Relaxed structures: Ba3SrIr2O9

In Ba3SrIr2O9, every Ir atom was replaced by Co or Rh. Each began in the structure of Ba3SrIr2O9, and the atoms and the lattice relaxed within its symmetry.

Ba3SrCo2O9 (P-3m1), spin-polarized, unstable to distortion according to a learned potential, relaxed in PBEsol (Quantum ESPRESSO):
{"group": "P-3m1", "cell": {"a": 5.556, "c": 7.976}, "sites": [["Ba", "1b", 0, 0, 0.5], ["Ba", "2d", "1/3", "2/3", 0.2607], ["Co", "2d", "1/3", "2/3", 0.8538], ["O", "3e", 0, 0.5, 0], ["O", "6i", 0.1792, 0.3583, 0.7317], ["Sr", "1a", 0, 0, 0]]}

Ba3SrRh2O9 (P-3m1), spin-polarized, unstable to distortion according to a learned potential, relaxed in PBEsol (Quantum ESPRESSO):
{"group": "P-3m1", "cell": {"a": 5.72, "c": 8.158}, "sites": [["Ba", "1b", 0, 0, 0.5], ["Ba", "2d", "1/3", "2/3", 0.2609], ["O", "3e", 0, 0.5, 0], ["O", "6i", 0.1745, 0.3489, 0.7269], ["Rh", "2d", "1/3", "2/3", 0.8548], ["Sr", "1a", 0, 0, 0]]}

Ba3SrCo2O9 (P-3m1), held on the lattice of Ba3SrIr2O9, spin-polarized, relaxed in r2SCAN (VASP):
{"group": "P-3m1", "cell": {"a": 5.806, "c": 8.107}, "sites": [["Ba", "1b", 0, 0, 0.5], ["Ba", "2d", "1/3", "2/3", 0.248], ["Co", "2d", "1/3", "2/3", 0.8462], ["O", "3e", 0, 0.5, 0], ["O", "6i", 0.182, 0.3641, 0.732], ["Sr", "1a", 0, 0, 0]]}

Ba3SrCo2O9 (P-3m1), held on the lattice of Ba3SrIr2O9, spin-polarized, relaxed in PBEsol (Quantum ESPRESSO):
{"group": "P-3m1", "cell": {"a": 5.762, "c": 8.103}, "sites": [["Ba", "1b", 0, 0, 0.5], ["Ba", "2d", "1/3", "2/3", 0.2475], ["Co", "2d", "1/3", "2/3", 0.8474], ["O", "3e", 0, 0.5, 0], ["O", "6i", 0.1812, 0.3624, 0.7331], ["Sr", "1a", 0, 0, 0]]}
